Relaxed structures: Fd-3m Co3O4(111) on Cmc21 Si2N2O(100)

2 cells of Co3O4(111) on 2 of Si2N2O(100), with [1-10] along [010]; the film is strained by −1.3% and −3.2% in the plane and +2.5% along its normal. The learned potential PET-MAD placed the film on the substrate, for up to three pairs of terminations. DFT then relaxed up to 6 Å on each side of the interface, with the rest of the substrate held and the rest of the film rigid, and the same atoms of each slab alone.

The interface (60 Co, 40 N, 100 O and 40 Si atoms), relaxed in r2SCAN+rVV10:
240
Lattice="0 5.4893 0 -9.6977 0 0 0 0 60.48" pbc="T T F"
O -9.358 1.614 6.875
O -4.509 1.614 6.875
Si -9.64 1.877 8.344
Si -4.791 1.877 8.344
N -6.482 2.065 8.916
N -1.633 2.065 8.916
N -8.938 3.452 8.94
Si -7.298 3.494 8.902
N -4.09 3.452 8.94
Si -2.449 3.494 8.902
N -6.495 4.841 9.434
N -1.646 4.841 9.434
N -8.952 0.736 9.532
N -4.103 0.736 9.532
Si -7.286 0.851 9.834
Si -2.437 0.851 9.834
Si -9.667 4.72 9.843
Si -4.818 4.72 9.843
O -6.991 1.145 11.407
O -2.143 1.145 11.407
O -9.474 4.321 11.408
O -4.625 4.321 11.408
Si -7.274 0.83 12.976
Si -2.425 0.83 12.976
Si -4.85 4.659 12.976
Si -0.001 4.659 12.976
N -8.948 0.682 13.339
N -4.1 0.682 13.339
N -6.524 4.807 13.339
N -1.675 4.807 13.339
N -6.524 2.062 13.916
N -1.675 2.062 13.916
N -8.948 3.427 13.916
N -4.1 3.427 13.916
Si -4.85 1.915 14.278
Si -0.001 1.915 14.278
Si -7.274 3.575 14.278
Si -2.425 3.575 14.278
O -9.443 1.574 15.846
O -4.594 1.574 15.846
O -7.019 3.915 15.846
O -2.17 3.915 15.846
Si -4.85 1.915 17.414
Si -0.001 1.915 17.414
Si -7.274 3.575 17.414
Si -2.425 3.575 17.414
N -6.524 2.062 17.776
N -1.675 2.062 17.776
N -8.948 3.427 17.776
N -4.1 3.427 17.776
N -8.948 0.682 18.353
N -4.1 0.682 18.353
N -6.524 4.807 18.353
N -1.675 4.807 18.353
Si -7.274 0.83 18.715
Si -2.425 0.83 18.715
Si -4.85 4.659 18.715
Si -0.001 4.659 18.715
O -7.019 1.171 20.283
O -2.17 1.171 20.283
O -9.443 4.319 20.283
O -4.594 4.319 20.283
Si -7.274 0.83 21.851
Si -2.425 0.83 21.851
Si -4.85 4.659 21.851
Si -0.001 4.659 21.851
N -8.948 0.682 22.213
N -4.1 0.682 22.213
N -6.524 4.807 22.213
N -1.675 4.807 22.213
N -6.524 2.062 22.79
N -1.675 2.062 22.79
N -8.948 3.427 22.79
N -4.1 3.427 22.79
Si -4.85 1.915 23.152
Si -0.001 1.915 23.152
Si -7.274 3.575 23.152
Si -2.425 3.575 23.152
O -9.439 1.558 24.72
O -4.538 1.628 24.693
O -7.053 3.894 24.73
O -2.205 3.859 24.752
Si -4.841 1.8 26.277
Si -0.002 1.85 26.291
Si -7.174 3.462 26.297
Si -2.49 3.462 26.314
N -6.527 1.904 26.55
N -1.655 1.979 26.668
N -8.893 3.324 26.69
N -4.097 3.269 26.819
N -4.083 0.479 27
N -8.91 0.603 27.186
N -1.67 4.718 27.228
Si -0.022 4.659 27.198
N -6.48 4.648 27.273
Si -7.186 0.699 27.614
Si -2.505 0.76 27.575
Si -4.801 4.578 27.844
O -6.938 1.024 29.119
O -2.604 1.04 29.141
Co -4.077 5.436 29.982
Co -2.481 2.497 30.562
Co -7.421 5.419 30.606
O -3.405 4.045 31.125
O -5.59 5.279 31.169
O -0.832 2.601 31.325
O -8.203 3.962 31.342
O -3.475 1.091 31.379
O -8.273 1.273 31.443
O -5.794 2.542 31.374
O -0.943 5.335 31.36
Co -0.15 1.222 32.326
Co -7.4 2.591 32.314
Co -4.973 3.905 32.3
Co -0.113 3.974 32.302
Co -2.533 5.289 32.341
Co -5.018 1.18 32.365
O -9.013 2.606 33.344
O -4.157 5.269 33.339
O -1.685 1.05 33.467
O -6.545 1.34 33.476
O -4.364 2.55 33.484
O -6.481 3.826 33.451
O -1.644 4.057 33.453
O -9.217 5.333 33.492
Co -2.587 2.567 34.144
Co -7.441 5.306 34.137
Co -5.811 2.573 34.7
Co -0.961 5.309 34.7
Co -9.03 2.569 35.232
Co -4.181 5.309 35.23
O -0.239 1.054 35.938
O -5.088 1.337 35.938
O -7.263 2.568 35.938
O -5.088 3.799 35.938
O -0.239 4.082 35.938
O -2.414 5.313 35.938
O -2.58 2.568 36.06
O -7.429 5.313 36.06
Co -6.621 1.196 37.064
Co -1.772 1.196 37.064
Co -4.197 2.568 37.064
Co -6.621 3.94 37.064
Co -1.772 3.94 37.064
Co -9.046 5.313 37.064
O -5.813 2.568 38.068
O -0.964 5.313 38.068
O -8.154 1.054 38.19
O -3.305 1.337 38.19
O -1.131 2.568 38.19
O -3.305 3.799 38.19
O -8.154 4.082 38.19
O -5.979 5.313 38.19
Co -9.046 2.568 38.845
Co -4.197 5.313 38.845
Co -2.58 2.568 39.439
Co -7.429 5.313 39.439
Co -5.813 2.568 40.032
Co -0.964 5.313 40.032
O -6.704 1.054 40.687
O -1.855 1.337 40.687
O -4.03 2.568 40.687
O -1.855 3.799 40.687
O -6.704 4.082 40.687
O -8.879 5.313 40.687
O -9.046 2.568 40.809
O -4.197 5.313 40.809
Co -8.237 1.196 41.813
Co -3.389 1.196 41.813
Co -0.964 2.568 41.813
Co -8.237 3.94 41.813
Co -3.389 3.94 41.813
Co -5.813 5.313 41.813
O -2.58 2.568 42.817
O -7.429 5.313 42.817
O -4.922 1.054 42.939
O -0.073 1.337 42.939
O -7.596 2.568 42.939
O -0.073 3.799 42.939
O -4.922 4.082 42.939
O -2.747 5.313 42.939
Co -5.813 2.568 43.594
Co -0.964 5.313 43.594
Co -9.046 2.568 44.188
Co -4.197 5.313 44.188
Co -2.58 2.568 44.781
Co -7.429 5.313 44.781
O -3.472 1.054 45.436
O -8.321 1.337 45.436
O -0.798 2.568 45.436
O -8.321 3.799 45.436
O -3.472 4.082 45.436
O -5.646 5.313 45.436
O -5.813 2.568 45.558
O -0.964 5.313 45.558
Co -5.005 1.196 46.562
Co -0.156 1.196 46.562
Co -7.429 2.568 46.562
Co -5.005 3.94 46.562
Co -0.156 3.94 46.562
Co -2.58 5.313 46.562
O -9.046 2.568 47.566
O -4.197 5.313 47.566
O -1.689 1.054 47.688
O -6.538 1.337 47.688
O -4.363 2.568 47.688
O -6.538 3.799 47.688
O -1.689 4.082 47.688
O -9.212 5.313 47.688
Co -2.58 2.568 48.343
Co -7.429 5.313 48.343
Co -5.813 2.568 48.937
Co -0.964 5.313 48.937
Co -9.046 2.568 49.53
Co -4.197 5.313 49.53
O -0.239 1.054 50.185
O -5.088 1.337 50.185
O -7.263 2.568 50.185
O -5.088 3.799 50.185
O -0.239 4.082 50.185
O -2.414 5.313 50.185
O -2.58 2.568 50.307
O -7.429 5.313 50.307
Co -6.621 1.196 51.311
Co -1.772 1.196 51.311
Co -4.197 2.568 51.311
Co -6.621 3.94 51.311
Co -1.772 3.94 51.311
Co -9.046 5.313 51.311
O -5.813 2.568 52.315
O -0.964 5.313 52.315
O -8.154 1.054 52.437
O -3.305 1.337 52.437
O -1.131 2.568 52.437
O -3.305 3.799 52.437
O -8.154 4.082 52.437
O -5.979 5.313 52.437
Co -9.046 2.568 53.092
Co -4.197 5.313 53.092
Co -2.58 2.568 53.685

The strained slab of Fd-3m Co3O4(111) alone (60 Co and 80 O atoms), relaxed in r2SCAN+rVV10:
140
Lattice="0 5.4893 0 -9.6977 0 0 0 0 38.4" pbc="T T F"
Co -4.264 5.29 7.426
Co -2.568 2.548 8.085
Co -7.567 5.32 8.271
O -3.521 1.083 8.605
O -3.494 4.036 8.599
O -5.783 5.332 8.564
O -8.383 1.304 8.694
O -5.887 2.576 8.735
O -0.937 2.57 8.729
O -8.383 3.845 8.69
O -1.05 5.317 8.756
Co -5.088 1.222 9.721
Co -0.234 1.196 9.714
Co -7.492 2.576 9.704
Co -5.084 3.93 9.718
Co -0.235 3.948 9.712
Co -2.626 5.313 9.732
O -9.092 2.573 10.725
O -4.263 5.319 10.708
O -6.598 1.336 10.836
O -4.441 2.577 10.845
O -6.595 3.818 10.833
O -1.757 1.064 10.852
O -1.754 4.081 10.855
O -9.284 5.316 10.874
Co -2.662 2.573 11.543
Co -7.519 5.32 11.545
Co -5.887 2.576 12.088
Co -1.034 5.319 12.091
Co -9.104 2.575 12.62
Co -4.251 5.319 12.619
O -0.31 1.061 13.325
O -5.159 1.344 13.325
O -7.333 2.575 13.325
O -5.159 3.806 13.325
O -0.31 4.088 13.325
O -2.485 5.319 13.325
O -2.651 2.575 13.447
O -7.5 5.319 13.447
Co -6.692 1.202 14.451
Co -1.843 1.202 14.451
Co -4.267 2.575 14.451
Co -6.692 3.947 14.451
Co -1.843 3.947 14.451
Co -9.116 5.319 14.451
O -5.884 2.575 15.455
O -1.035 5.319 15.455
O -8.225 1.061 15.577
O -3.376 1.344 15.577
O -1.201 2.575 15.577
O -3.376 3.806 15.577
O -8.225 4.088 15.577
O -6.05 5.319 15.577
Co -9.116 2.575 16.232
Co -4.267 5.319 16.232
Co -2.651 2.575 16.826
Co -7.5 5.319 16.826
Co -5.884 2.575 17.419
Co -1.035 5.319 17.419
O -6.775 1.061 18.074
O -1.926 1.344 18.074
O -4.101 2.575 18.074
O -1.926 3.806 18.074
O -6.775 4.088 18.074
O -8.95 5.319 18.074
O -9.116 2.575 18.196
O -4.267 5.319 18.196
Co -8.308 1.202 19.2
Co -3.459 1.202 19.2
Co -1.035 2.575 19.2
Co -8.308 3.947 19.2
Co -3.459 3.947 19.2
Co -5.884 5.319 19.2
O -2.651 2.575 20.204
O -7.5 5.319 20.204
O -4.992 1.061 20.326
O -0.143 1.344 20.326
O -7.667 2.575 20.326
O -0.143 3.806 20.326
O -4.992 4.088 20.326
O -2.818 5.319 20.326
Co -5.884 2.575 20.981
Co -1.035 5.319 20.981
Co -9.116 2.575 21.575
Co -4.267 5.319 21.575
Co -2.651 2.575 22.168
Co -7.5 5.319 22.168
O -3.542 1.061 22.823
O -8.391 1.344 22.823
O -0.868 2.575 22.823
O -8.391 3.806 22.823
O -3.542 4.088 22.823
O -5.717 5.319 22.823
O -5.884 2.575 22.945
O -1.035 5.319 22.945
Co -5.076 1.202 23.949
Co -0.227 1.202 23.949
Co -7.5 2.575 23.949
Co -5.076 3.947 23.949
Co -0.227 3.947 23.949
Co -2.651 5.319 23.949
O -9.116 2.575 24.953
O -4.267 5.319 24.953
O -1.76 1.061 25.075
O -6.609 1.344 25.075
O -4.434 2.575 25.075
O -6.609 3.806 25.075
O -1.76 4.088 25.075
O -9.283 5.319 25.075
Co -2.651 2.575 25.73
Co -7.5 5.319 25.73
Co -5.884 2.575 26.323
Co -1.035 5.319 26.323
Co -9.116 2.575 26.917
Co -4.267 5.319 26.917
O -0.31 1.061 27.572
O -5.159 1.344 27.572
O -7.333 2.575 27.572
O -5.159 3.806 27.572
O -0.31 4.088 27.572
O -2.485 5.319 27.572
O -2.651 2.575 27.694
O -7.5 5.319 27.694
Co -6.692 1.202 28.698
Co -1.843 1.202 28.698
Co -4.267 2.575 28.698
Co -6.692 3.947 28.698
Co -1.843 3.947 28.698
Co -9.116 5.319 28.698
O -5.884 2.575 29.702
O -1.035 5.319 29.702
O -8.225 1.061 29.824
O -3.376 1.344 29.824
O -1.201 2.575 29.824
O -3.376 3.806 29.824
O -8.225 4.088 29.824
O -6.05 5.319 29.824
Co -9.116 2.575 30.479
Co -4.267 5.319 30.479
Co -2.651 2.575 31.072
